Relaxed structures from a DFT study of the reaction O-GaMe2* + H → O-GaMe(CH2)* + H2 (hydrogen abstraction by a radical; following O-H* + GaMe3 → O-GaMe2* + CH4; the grafted Ga is bonded to one O and one OH of the surface) on α-cristobalite SiO2(101) with 4.9 single silanols per nm²

They can include metastable forms, forms that only their symmetry keeps from distorting, and reference structures, such as a clean host or a free molecule. Many lattices were held, and may come from another functional. Learned potentials proposed many of the starting structures, and made any amorphous part.

A slab (2 C, 1 Ga, 22 H, 64 O and 32 Si atoms, net moment 1 μB), relaxed in r2SCAN+rVV10 with the first 40 atoms held:
121
Lattice="12.8567 0 0 -2.0524 12.6918 0 0 0 25" pbc="T T F"
H 7.08 2.814 6
H 3.353 5.987 6
H -0.375 9.16 6
H 8.755 12.333 6
H 1.73 0.184 6.474
H 10.859 3.357 6.474
H 7.132 6.53 6.474
H 3.405 9.703 6.474
O 5.86 1.102 7.332
O 2.133 4.275 7.332
O 11.262 7.448 7.332
O 7.535 10.621 7.332
Si 6.589 2.542 7.355
Si 2.862 5.715 7.355
Si -0.866 8.888 7.355
Si 8.264 12.061 7.355
Si 2.254 0.294 7.843
O 9.266 0.518 7.774
Si 11.383 3.467 7.843
O 5.539 3.691 7.774
Si 7.656 6.64 7.843
O 1.812 6.864 7.774
Si 3.929 9.813 7.843
O 10.942 10.037 7.774
O 0 2.816 7.898
O 9.129 5.989 7.898
O 5.402 9.162 7.898
O 1.675 12.335 7.898
Si 5.232 0.017 8.345
O 2.383 1.84 8.29
Si 1.505 3.19 8.345
O 11.512 5.013 8.29
Si 10.634 6.363 8.345
O 7.785 8.186 8.29
Si 6.907 9.536 8.345
O 4.058 11.358 8.29
O 7.806 2.577 8.414
O 4.078 5.75 8.414
O 0.351 8.923 8.414
O 9.48 12.096 8.414
Si 9.105 1.718 8.855
O 10.408 2.674 8.868
Si 5.377 4.892 8.857
O 6.681 5.847 8.867
Si 1.651 8.068 8.858
O 2.957 9.019 8.864
Si 10.78 11.238 8.854
O -0.776 12.195 8.865
O 5.263 0.657 9.823
O 1.518 3.831 9.824
O 10.645 6.998 9.828
O 6.943 10.182 9.819
O 10.579 10.662 10.35
O 8.904 1.145 10.356
O 5.177 4.334 10.362
O 1.458 7.526 10.37
Si 4.548 0.409 11.245
O 0.014 2.199 11.236
O 9.168 5.347 11.247
O 5.46 8.504 11.202
Si 6.243 9.922 11.24
O 1.701 11.695 11.201
Si 0.827 3.602 11.259
Si 9.959 6.764 11.265
O 5.209 11.128 11.544
O 3.551 1.64 11.55
O -0.169 4.832 11.58
O 8.944 7.98 11.587
Si 9.356 1.354 11.898
Si 5.617 4.539 11.91
Si 1.9 7.761 11.914
Si 11.045 10.887 11.888
O 10.828 0.76 12.167
O 7.093 3.946 12.174
O 3.374 7.155 12.18
O -0.347 10.282 12.151
O -1.705 12.461 12.239
O 9.448 2.918 12.283
O 5.72 6.104 12.303
O 2.011 9.318 12.315
O 5.71 0.421 12.386
Si 12.379 1.146 12.377
O 1.981 3.605 12.393
Si 8.644 4.315 12.393
O 11.111 6.789 12.401
Si 4.928 7.507 12.377
O 7.381 9.96 12.389
Si 1.194 10.72 12.418
Si 3.299 2.725 12.729
Si -0.411 5.938 12.742
Si 8.713 9.103 12.736
Si 4.978 12.243 12.688
O 8.299 0.538 12.829
O 4.562 3.735 12.841
O 0.845 6.953 12.845
O 9.974 10.109 12.828
O -0.232 1.829 13.838
O 8.893 5.004 13.85
O 5.209 8.26 13.803
O 1.46 11.495 13.791
O 2.951 1.938 14.11
H 6.119 8.189 14.134
H 4.95 10.487 14.103
O 4.649 11.414 14.09
H 3.231 1.01 14.16
H 0.674 1.759 14.175
H 9.805 4.966 14.174
O -0.754 5.193 14.15
O 8.354 8.376 14.15
H -0.371 4.32 14.3
H 8.739 7.507 14.317
H -0.737 11.739 15.095
Ga 2.692 11.302 15.19
H 2.26 8.672 15.256
H -1.386 11.842 15.45
H 5.278 1.085 15.483
C 2.836 9.464 15.727
C 4.932 0.289 16.148
H 3.469 9.126 16.543
H 3.984 0.607 16.589
H 5.661 0.177 16.953

A slab (2 C, 1 Ga, 20 H, 64 O and 32 Si atoms, net moment 1 μB), relaxed in r2SCAN+rVV10 with the first 40 atoms held:
119
Lattice="12.8567 0 0 -2.0524 12.6918 0 0 0 25" pbc="T T F"
H 7.08 2.814 6
H 3.353 5.987 6
H -0.375 9.16 6
H 8.755 12.333 6
H 1.73 0.184 6.474
H 10.859 3.357 6.474
H 7.132 6.53 6.474
H 3.405 9.703 6.474
O 5.86 1.102 7.332
O 2.133 4.275 7.332
O 11.262 7.448 7.332
O 7.535 10.621 7.332
Si 6.589 2.542 7.355
Si 2.862 5.715 7.355
Si -0.866 8.888 7.355
Si 8.264 12.061 7.355
Si 2.254 0.295 7.843
O 9.267 0.518 7.774
Si 11.383 3.467 7.843
O 5.539 3.691 7.774
Si 7.656 6.64 7.843
O 1.812 6.864 7.774
Si 3.929 9.813 7.843
O 10.941 10.037 7.774
O 0 2.816 7.898
O 9.129 5.989 7.898
O 5.402 9.162 7.898
O 1.675 12.335 7.898
Si 5.232 0.017 8.345
O 2.383 1.84 8.29
Si 1.505 3.19 8.345
O 11.512 5.013 8.29
Si 10.634 6.363 8.345
O 7.785 8.186 8.29
Si 6.907 9.536 8.345
O 4.058 11.358 8.29
O 7.806 2.577 8.414
O 4.078 5.75 8.414
O 0.351 8.923 8.414
O 9.481 12.096 8.414
Si 9.105 1.719 8.855
O 10.408 2.674 8.867
Si 5.377 4.892 8.857
O 6.682 5.846 8.866
Si 1.651 8.068 8.858
O 2.957 9.019 8.864
Si 10.78 11.238 8.854
O -0.775 12.195 8.865
O 5.265 0.657 9.823
O 1.518 3.831 9.824
O 10.646 6.998 9.827
O 6.943 10.181 9.819
O 8.907 1.147 10.357
O 5.176 4.334 10.363
O 1.459 7.527 10.371
O 10.572 10.665 10.35
Si 4.55 0.406 11.244
O 0.022 2.191 11.235
O 9.17 5.343 11.243
O 5.462 8.502 11.202
Si 6.244 9.92 11.239
O 1.702 11.692 11.197
Si 0.829 3.598 11.259
Si 9.96 6.761 11.263
O 3.551 1.638 11.546
O 5.21 11.127 11.541
O -0.17 4.825 11.583
O 8.942 7.975 11.585
Si 9.357 1.355 11.9
Si 5.615 4.538 11.911
Si 1.899 7.763 11.916
Si 11.042 10.883 11.888
O -0.348 10.278 12.139
O 10.83 0.765 12.171
O 7.093 3.947 12.172
O 3.373 7.159 12.184
O 9.447 2.919 12.289
O 5.717 6.102 12.306
O 2.007 9.32 12.319
O -1.709 12.454 12.254
O 5.711 0.418 12.385
Si 12.381 1.145 12.381
O 1.985 3.603 12.392
Si 8.644 4.316 12.392
O 11.111 6.785 12.4
Si 4.928 7.507 12.378
O 7.383 9.958 12.387
Si 1.188 10.722 12.416
Si 3.301 2.72 12.727
Si -0.411 5.934 12.742
Si 8.713 9.097 12.735
Si 4.979 12.24 12.688
O 8.3 0.537 12.828
O 4.564 3.729 12.842
O 0.844 6.95 12.843
O 9.976 10.099 12.829
O -0.223 1.835 13.838
O 8.891 5.014 13.846
O 5.214 8.261 13.803
O 1.446 11.506 13.786
H 3.214 0.993 14.142
O 2.949 1.927 14.105
H 6.126 8.193 14.129
O 8.35 8.366 14.147
H 4.949 10.48 14.095
O 4.655 11.409 14.087
H 0.692 1.792 14.156
H 9.801 4.974 14.174
O -0.753 5.192 14.152
H -0.383 4.312 14.296
H 8.722 7.489 14.303
H 2.173 8.679 15.238
Ga 2.678 11.292 15.183
H 5.273 1.07 15.482
C 2.814 9.441 15.676
C 4.942 0.27 16.15
H 3.509 9.062 16.42
H 4.006 0.587 16.615
H 5.69 0.151 16.936

A slab (2 C, 1 Ga, 20 H, 64 O and 32 Si atoms, net moment 1 μB), relaxed in r2SCAN+rVV10 with the first 40 atoms held:
119
Lattice="12.8567 0 0 -2.0524 12.6918 0 0 0 25" pbc="T T F"
H 7.08 2.814 6
H 3.353 5.987 6
H -0.375 9.16 6
H 8.755 12.333 6
H 1.73 0.184 6.474
H 10.859 3.357 6.474
H 7.132 6.53 6.474
H 3.405 9.703 6.474
O 5.86 1.102 7.332
O 2.133 4.275 7.332
O 11.262 7.448 7.332
O 7.535 10.621 7.332
Si 6.589 2.542 7.355
Si 2.862 5.715 7.355
Si -0.866 8.888 7.355
Si 8.264 12.061 7.355
Si 2.254 0.295 7.843
O 9.267 0.518 7.774
Si 11.383 3.467 7.843
O 5.539 3.691 7.774
Si 7.656 6.64 7.843
O 1.812 6.864 7.774
Si 3.929 9.813 7.843
O 10.941 10.037 7.774
O 0 2.816 7.898
O 9.129 5.989 7.898
O 5.402 9.162 7.898
O 1.675 12.335 7.898
Si 5.232 0.017 8.345
O 2.383 1.84 8.29
Si 1.505 3.19 8.345
O 11.512 5.013 8.29
Si 10.634 6.363 8.345
O 7.785 8.186 8.29
Si 6.907 9.536 8.345
O 4.058 11.358 8.29
O 7.806 2.577 8.414
O 4.078 5.75 8.414
O 0.351 8.923 8.414
O 9.481 12.096 8.414
Si 9.105 1.719 8.855
O 10.408 2.673 8.867
Si 5.377 4.894 8.86
O 6.683 5.845 8.867
Si 1.646 8.067 8.85
O 2.959 9.012 8.869
Si 10.782 11.239 8.852
O -0.774 12.196 8.864
O 5.274 0.648 9.828
O 1.537 3.833 9.822
O 10.64 6.995 9.829
O 6.967 10.148 9.834
O 1.39 7.511 10.345
O 10.594 10.67 10.349
O 8.908 1.147 10.357
O 5.167 4.364 10.376
O 0.051 2.163 11.204
O 5.522 8.443 11.226
O 1.762 11.632 11.192
Si 4.582 0.36 11.253
Si 0.852 3.571 11.254
O 9.198 5.319 11.253
Si 9.977 6.744 11.276
Si 6.303 9.863 11.269
O 3.568 1.571 11.584
O -0.158 4.782 11.59
O 8.962 7.949 11.628
O 5.258 11.068 11.563
Si 9.377 1.342 11.897
Si 5.615 4.532 11.926
Si 1.88 7.699 11.874
Si 11.079 10.885 11.881
O 3.352 7.049 12.027
O 10.856 0.753 12.142
O 7.097 3.94 12.146
O -0.313 10.264 12.123
O 9.449 2.9 12.308
O 2.033 9.244 12.313
O -1.662 12.455 12.255
O 5.75 0.366 12.388
Si 12.406 1.134 12.361
O 2.006 3.558 12.388
Si 8.646 4.3 12.396
O 5.691 6.082 12.398
O 11.144 6.755 12.394
Si 4.872 7.472 12.352
O 7.42 9.887 12.434
Si 1.233 10.66 12.402
Si 3.319 2.679 12.74
Si 5.025 12.2 12.686
O 8.339 0.5 12.827
O 4.582 3.687 12.845
Si -0.399 5.887 12.752
O 0.866 6.895 12.849
Si 8.787 9.074 12.793
O 10.009 10.128 12.822
O 5 8.326 13.742
O -0.218 1.849 13.811
O 1.518 11.418 13.782
O 8.838 4.998 13.854
O 2.971 1.914 14.135
H 5.087 10.464 14.091
O 4.709 11.364 14.095
H 3.242 0.984 14.191
H 0.688 1.795 14.151
H -0.445 4.221 14.249
O -0.727 5.141 14.16
H 9.745 5.054 14.187
H 8.394 7.481 14.307
O 8.691 8.396 14.255
H 4.282 8.262 14.392
Ga 2.776 11.187 15.139
H 2.117 8.599 15.303
H 5.268 0.962 15.578
C 2.863 9.316 15.647
C 4.98 0.112 16.202
H 3.509 8.932 16.437
H 4.032 0.355 16.687
H 3.686 12.679 16.978

A slab (2 C, 1 Ga, 20 H, 64 O and 32 Si atoms, net moment 1 μB), relaxed in r2SCAN+rVV10 with the first 40 atoms held:
119
Lattice="12.8567 0 0 -2.0524 12.6918 0 0 0 25" pbc="T T F"
H 7.08 2.814 6
H 3.353 5.987 6
H -0.375 9.16 6
H 8.755 12.333 6
H 1.73 0.184 6.474
H 10.859 3.357 6.474
H 7.132 6.53 6.474
H 3.405 9.703 6.474
O 5.86 1.102 7.332
O 2.133 4.275 7.332
O 11.262 7.448 7.332
O 7.535 10.621 7.332
Si 6.589 2.542 7.355
Si 2.862 5.715 7.355
Si -0.866 8.888 7.355
Si 8.264 12.061 7.355
Si 2.254 0.295 7.843
O 9.267 0.518 7.774
Si 11.383 3.467 7.843
O 5.539 3.691 7.774
Si 7.656 6.64 7.843
O 1.812 6.864 7.774
Si 3.929 9.813 7.843
O 10.941 10.037 7.774
O 0 2.816 7.898
O 9.129 5.989 7.898
O 5.402 9.162 7.898
O 1.675 12.335 7.898
Si 5.232 0.017 8.345
O 2.383 1.84 8.29
Si 1.505 3.19 8.345
O 11.512 5.013 8.29
Si 10.634 6.363 8.345
O 7.785 8.186 8.29
Si 6.907 9.536 8.345
O 4.058 11.358 8.29
O 7.806 2.577 8.414
O 4.078 5.75 8.414
O 0.351 8.923 8.414
O 9.481 12.096 8.414
Si 9.106 1.719 8.855
O 10.407 2.675 8.867
Si 5.379 4.894 8.854
O 6.682 5.849 8.865
Si 1.651 8.066 8.854
O 2.956 9.019 8.864
Si 10.78 11.237 8.855
O -0.776 12.195 8.865
O 5.228 0.658 9.829
O 1.516 3.836 9.82
O 10.651 7.003 9.825
O 6.95 10.185 9.817
O 10.58 10.656 10.349
O 8.915 1.146 10.359
O 5.191 4.339 10.362
O 1.458 7.493 10.353
O 0.046 2.179 11.237
O 9.189 5.341 11.241
O 5.456 8.517 11.192
Si 6.252 9.927 11.237
O 1.705 11.702 11.246
Si 4.54 0.421 11.271
Si 0.83 3.599 11.255
Si 9.97 6.763 11.262
O 5.224 11.138 11.543
O 3.559 1.654 11.626
O -0.189 4.811 11.575
O 8.945 7.97 11.586
Si 9.38 1.354 11.899
Si 5.646 4.559 11.902
Si 1.913 7.727 11.892
Si 11.061 10.866 11.885
O -0.334 10.248 12.132
O 10.851 0.761 12.169
O 7.115 3.951 12.171
O 3.389 7.119 12.15
O -1.689 12.437 12.247
O 9.469 2.917 12.286
O 5.765 6.127 12.286
O 2.035 9.286 12.269
O 5.731 0.439 12.384
Si 12.408 1.131 12.382
O 1.987 3.637 12.381
Si 8.667 4.315 12.391
O 11.123 6.791 12.398
Si 4.934 7.508 12.358
O 7.389 9.953 12.388
Si 1.206 10.678 12.428
Si -0.407 5.925 12.735
Si 8.72 9.093 12.736
Si 4.993 12.258 12.679
O 8.322 0.539 12.833
Si 3.31 2.787 12.762
O 4.588 3.78 12.843
O 0.863 6.922 12.83
O 9.986 10.091 12.827
O -0.192 1.813 13.84
O 8.919 5.009 13.846
O 5.184 8.266 13.791
O 1.461 11.365 13.835
O -0.757 5.189 14.147
H 6.087 8.191 14.137
O 8.356 8.367 14.15
H 4.946 10.506 14.107
O 4.644 11.432 14.082
H 0.721 1.766 14.163
O 2.924 2.131 14.195
H 9.833 4.974 14.166
H -0.355 4.327 14.311
H 8.734 7.494 14.311
H 3.535 1.492 14.609
Ga 2.733 11.455 15.175
H 2.978 8.936 15.362
H 5.744 1.244 15.58
C 4.919 0.58 15.838
C 2.961 9.753 16.086
H 4.307 0.967 16.652
H 3.882 9.722 16.673
H 2.12 9.592 16.765

A slab (2 C, 1 Ga, 20 H, 64 O and 32 Si atoms, net moment 1 μB), relaxed in r2SCAN+rVV10 with the first 40 atoms held:
119
Lattice="12.8567 0 0 -2.0524 12.6918 0 0 0 25" pbc="T T F"
H 7.08 2.814 6
H 3.353 5.987 6
H -0.375 9.16 6
H 8.755 12.333 6
H 1.73 0.184 6.474
H 10.859 3.357 6.474
H 7.132 6.53 6.474
H 3.405 9.703 6.474
O 5.86 1.102 7.332
O 2.133 4.275 7.332
O 11.262 7.448 7.332
O 7.535 10.621 7.332
Si 6.589 2.542 7.355
Si 2.862 5.715 7.355
Si -0.866 8.888 7.355
Si 8.264 12.061 7.355
Si 2.254 0.295 7.843
O 9.267 0.518 7.774
Si 11.383 3.467 7.843
O 5.539 3.691 7.774
Si 7.656 6.64 7.843
O 1.812 6.864 7.774
Si 3.929 9.813 7.843
O 10.941 10.037 7.774
O 0 2.816 7.898
O 9.129 5.989 7.898
O 5.402 9.162 7.898
O 1.675 12.335 7.898
Si 5.232 0.017 8.345
O 2.383 1.84 8.29
Si 1.505 3.19 8.345
O 11.512 5.013 8.29
Si 10.634 6.363 8.345
O 7.785 8.186 8.29
Si 6.907 9.536 8.345
O 4.058 11.358 8.29
O 7.806 2.577 8.414
O 4.078 5.75 8.414
O 0.351 8.923 8.414
O 9.481 12.096 8.414
Si 9.105 1.719 8.855
O 10.408 2.675 8.867
Si 5.377 4.892 8.857
O 6.682 5.846 8.866
Si 1.651 8.068 8.858
O 2.957 9.019 8.864
Si 10.78 11.238 8.854
O -0.775 12.195 8.865
O 5.264 0.658 9.823
O 1.517 3.831 9.824
O 10.646 6.998 9.827
O 6.941 10.18 9.82
O 10.573 10.665 10.35
O 8.908 1.147 10.357
O 5.176 4.336 10.363
O 1.457 7.526 10.37
Si 4.548 0.407 11.243
O 0.019 2.193 11.236
O 9.166 5.346 11.243
O 5.458 8.504 11.205
Si 6.242 9.922 11.241
O 1.702 11.693 11.196
Si 0.827 3.6 11.259
Si 9.958 6.763 11.262
O 3.549 1.639 11.546
O 5.21 11.129 11.545
O -0.172 4.828 11.581
O 8.941 7.978 11.583
Si 9.356 1.358 11.901
Si 5.614 4.539 11.912
Si 1.896 7.762 11.915
Si 11.042 10.883 11.888
O -0.348 10.279 12.14
O 10.828 0.767 12.176
O 7.091 3.949 12.175
O 3.369 7.155 12.183
O 9.446 2.922 12.287
O 5.715 6.104 12.308
O 2.007 9.319 12.316
O -1.71 12.455 12.251
O 5.709 0.422 12.385
Si 12.381 1.146 12.383
O 1.982 3.606 12.392
Si 8.642 4.318 12.393
O 11.108 6.786 12.4
Si 4.924 7.508 12.38
O 7.382 9.958 12.389
Si 1.19 10.721 12.415
Si 3.298 2.722 12.726
Si -0.413 5.936 12.742
Si 8.712 9.098 12.735
Si 4.977 12.245 12.69
O 8.298 0.541 12.829
O 4.562 3.731 12.842
O 0.841 6.952 12.843
O 9.975 10.101 12.828
O -0.219 1.833 13.84
O 8.892 5.014 13.847
O 5.204 8.262 13.806
O 1.452 11.504 13.784
H 3.219 1 14.15
O 2.944 1.931 14.104
H 6.115 8.194 14.134
O 8.351 8.366 14.147
H 4.946 10.489 14.1
O 4.651 11.417 14.092
H 0.698 1.793 14.153
H 9.803 4.973 14.173
O -0.756 5.191 14.151
H -0.381 4.314 14.296
H 8.725 7.491 14.304
H 2.178 8.687 15.246
Ga 2.674 11.299 15.189
H 5.259 1.083 15.503
C 2.805 9.452 15.698
C 4.921 0.277 16.159
H 3.47 9.079 16.473
H 3.976 0.587 16.61
H 5.655 0.156 16.958

A slab (2 C, 1 Ga, 20 H, 64 O and 32 Si atoms, net moment 1 μB), relaxed in r2SCAN+rVV10 with the first 40 atoms held:
119
Lattice="12.8567 0 0 -2.0524 12.6918 0 0 0 25" pbc="T T F"
H 7.08 2.814 6
H 3.353 5.987 6
H -0.375 9.16 6
H 8.755 12.333 6
H 1.73 0.184 6.474
H 10.859 3.357 6.474
H 7.132 6.53 6.474
H 3.405 9.703 6.474
O 5.86 1.102 7.332
O 2.133 4.275 7.332
O 11.262 7.448 7.332
O 7.535 10.621 7.332
Si 6.589 2.542 7.355
Si 2.862 5.715 7.355
Si -0.866 8.888 7.355
Si 8.264 12.061 7.355
Si 2.254 0.294 7.843
O 9.266 0.518 7.774
Si 11.383 3.467 7.843
O 5.539 3.691 7.774
Si 7.656 6.64 7.843
O 1.812 6.864 7.774
Si 3.929 9.813 7.843
O 10.942 10.037 7.774
O 0 2.816 7.898
O 9.129 5.989 7.898
O 5.402 9.162 7.898
O 1.675 12.335 7.898
Si 5.232 0.017 8.345
O 2.383 1.84 8.29
Si 1.505 3.19 8.345
O 11.512 5.013 8.29
Si 10.634 6.363 8.345
O 7.785 8.186 8.29
Si 6.907 9.536 8.345
O 4.058 11.358 8.29
O 7.806 2.577 8.414
O 4.078 5.75 8.414
O 0.351 8.923 8.414
O 9.48 12.096 8.414
Si 9.105 1.718 8.856
O 10.408 2.674 8.867
Si 5.377 4.893 8.857
O 6.681 5.847 8.867
Si 1.652 8.068 8.858
O 2.958 9.019 8.865
Si 10.78 11.238 8.854
O -0.775 12.195 8.865
O 5.265 0.657 9.823
O 1.518 3.831 9.824
O 10.646 6.998 9.828
O 6.943 10.182 9.819
O 10.573 10.665 10.35
O 8.906 1.146 10.357
O 5.175 4.335 10.363
O 1.459 7.526 10.369
Si 4.55 0.407 11.244
O 0.022 2.192 11.238
O 9.173 5.342 11.247
O 5.464 8.501 11.201
Si 6.245 9.921 11.24
O 1.702 11.694 11.197
Si 0.83 3.599 11.26
Si 9.961 6.761 11.264
O 3.552 1.639 11.548
O 5.209 11.125 11.544
O -0.168 4.828 11.582
O 8.943 7.975 11.587
Si 9.357 1.353 11.901
Si 5.617 4.538 11.91
Si 1.901 7.763 11.914
Si 11.044 10.883 11.887
O -0.346 10.277 12.137
O 10.83 0.762 12.171
O 7.094 3.947 12.17
O 3.375 7.157 12.179
O 9.448 2.916 12.29
O 5.72 6.103 12.306
O 2.011 9.32 12.315
O -1.707 12.454 12.251
O 5.712 0.419 12.385
Si 12.382 1.144 12.381
O 1.985 3.605 12.392
Si 8.645 4.314 12.394
O 11.114 6.787 12.4
Si 4.93 7.507 12.377
O 7.385 9.959 12.387
Si 1.19 10.721 12.415
Si 3.302 2.723 12.728
Si -0.409 5.936 12.742
Si 8.714 9.098 12.736
Si 4.978 12.24 12.69
O 8.3 0.534 12.829
O 4.565 3.732 12.841
O 0.846 6.952 12.842
O 9.978 10.1 12.828
O -0.224 1.83 13.84
O 8.889 5.008 13.849
O 5.21 8.262 13.802
O 1.449 11.502 13.786
O 2.951 1.934 14.108
H 6.12 8.194 14.133
H 4.946 10.483 14.104
O 4.65 11.412 14.091
H 3.225 1.004 14.154
H 0.691 1.787 14.159
H 9.799 4.967 14.179
O -0.751 5.194 14.152
O 8.35 8.372 14.15
H -0.373 4.319 14.3
H 8.732 7.502 14.316
H 2.257 8.662 15.211
Ga 2.674 11.296 15.188
H 5.278 1.072 15.486
C 2.821 9.452 15.702
C 4.929 0.277 16.151
H 3.454 9.104 16.514
H 3.987 0.603 16.598
H 5.662 0.157 16.952
